Relaxed structures: Pbcn Mo2C(101) on P-31m Li2ZrF6(10-11)

2 cells of Mo2C(101) on 3 of Li2ZrF6(10-11), with [1-1-1] along [1-10-1]; the film is strained by +4.7% and +3.7% in the plane and −3.0% along its normal. The learned potential PET-MAD placed the film on the substrate, for up to three pairs of terminations. DFT then relaxed up to 6 Å on each side of the interface, with the rest of the substrate held and the rest of the film rigid, and the same atoms of each slab alone.

The strained slab of Pbcn Mo2C(101) alone (28 C and 56 Mo atoms), relaxed in r2SCAN+rVV10:
84
Lattice="7.3579 6.2692 0 -7.3579 6.2692 0 0 0 25.6" pbc="T T F"
C -0.417 5.306 7.171
C -0.418 11.576 7.17
C -4.033 3.916 7.43
C 3.325 3.916 7.431
Mo 1.199 4.016 7.504
Mo 1.198 10.285 7.502
Mo -1.975 3.996 7.72
Mo -1.975 10.265 7.72
Mo -1.624 6.833 7.792
Mo 5.734 6.833 7.792
Mo -4.024 5.653 8.669
Mo 3.334 5.654 8.669
Mo -4.047 8.637 8.8
Mo 3.311 8.638 8.8
C -1.872 2.379 8.92
C -5.537 7.144 8.891
C 1.821 7.145 8.891
C -1.872 8.648 8.919
Mo 0.306 2.355 9.166
Mo 0.369 5.655 9.157
Mo 0.306 8.627 9.165
Mo 0.369 11.921 9.156
Mo -2.121 7.11 10.343
Mo 5.237 7.11 10.343
Mo -2.036 3.917 10.444
Mo -2.036 10.186 10.445
C 0.098 3.946 10.647
C -3.582 5.5 10.638
C 3.776 5.5 10.638
C 0.099 10.216 10.647
Mo 2.217 3.952 10.892
Mo 2.218 10.222 10.894
Mo -5.062 7.038 10.994
Mo 2.296 7.038 10.994
Mo -0.072 5.574 12.025
Mo -0.072 11.843 12.025
Mo -0.024 2.417 12.139
Mo -0.025 8.687 12.14
C 2.125 2.43 12.353
C -1.557 7.129 12.354
C 5.8 7.129 12.354
C 2.125 8.699 12.353
Mo -3.025 5.552 12.645
Mo 4.332 5.552 12.645
Mo -3.089 8.674 12.598
Mo 4.269 8.674 12.598
Mo 1.991 3.979 13.782
Mo -5.448 7.114 13.753
Mo 1.91 7.114 13.753
Mo 1.991 10.249 13.782
C -3.197 3.947 14.029
C 4.161 3.947 14.029
C 0.455 5.533 13.999
C 0.455 11.802 13.999
Mo -1.051 3.969 14.33
Mo -1.051 10.239 14.33
Mo -0.98 0.849 14.364
Mo -0.98 7.118 14.364
Mo -3.365 5.554 15.422
Mo 3.993 5.554 15.422
Mo -3.328 8.786 15.581
Mo 4.03 8.786 15.581
C -4.836 7.197 15.713
C 2.522 7.197 15.713
C -1.162 2.407 15.85
C -1.162 8.676 15.85
Mo -6.334 5.569 15.974
Mo 1.024 5.569 15.974
Mo 0.973 2.489 16.104
Mo 0.973 8.758 16.104
Mo -1.395 6.911 17.049
Mo 5.963 6.911 17.049
Mo -1.287 4.138 17.054
Mo -1.287 10.407 17.054
Mo -4.381 4.063 17.41
Mo 2.977 4.063 17.41
C 0.796 3.98 17.587
C -2.856 5.493 17.623
C 4.502 5.493 17.623
Mo -4.385 6.902 17.612
Mo 2.973 6.902 17.612
C 0.796 10.249 17.587
Mo -6.666 5.833 18.393
Mo 0.691 5.833 18.393
